Relaxed crystal structures

CsAuTe (Cmcm), relaxed in r2SCAN:
{"group": "Cmcm", "cell": {"a": 7.677, "b": 8.905, "c": 7.593}, "sites": [["Cs", "4c", 0, 0.6451, 0.25], ["Au", "4a", 0, 0, 0], ["Te", "4c", 0, 0.1991, 0.25]]}

CsAgTe (Pnma), relaxed in r2SCAN:
{"group": "Pnma", "cell": {"a": 9.106, "b": 6.979, "c": 7.871}, "sites": [["Cs", "4c", 0.1187, 0.25, 0.5875], ["Ag", "4a", 0, 0, 0], ["Te", "4c", 0.2004, 0.25, 0.0989]]}

CsCuTe (Pnma), relaxed in r2SCAN:
{"group": "Pnma", "cell": {"a": 11.227, "b": 5.256, "c": 8.631}, "sites": [["Cs", "4c", 0.1824, 0.25, 0.6469], ["Cu", "4a", 0, 0, 0], ["Te", "4c", 0.0629, 0.25, 0.225]]}

CsAgTe (Pnma), relaxed in r2SCAN:
{"group": "Pnma", "cell": {"a": 10.927, "b": 5.692, "c": 8.923}, "sites": [["Cs", "4c", 0.1723, 0.25, 0.6506], ["Ag", "4a", 0, 0, 0], ["Te", "4c", 0.0783, 0.25, 0.2322]]}
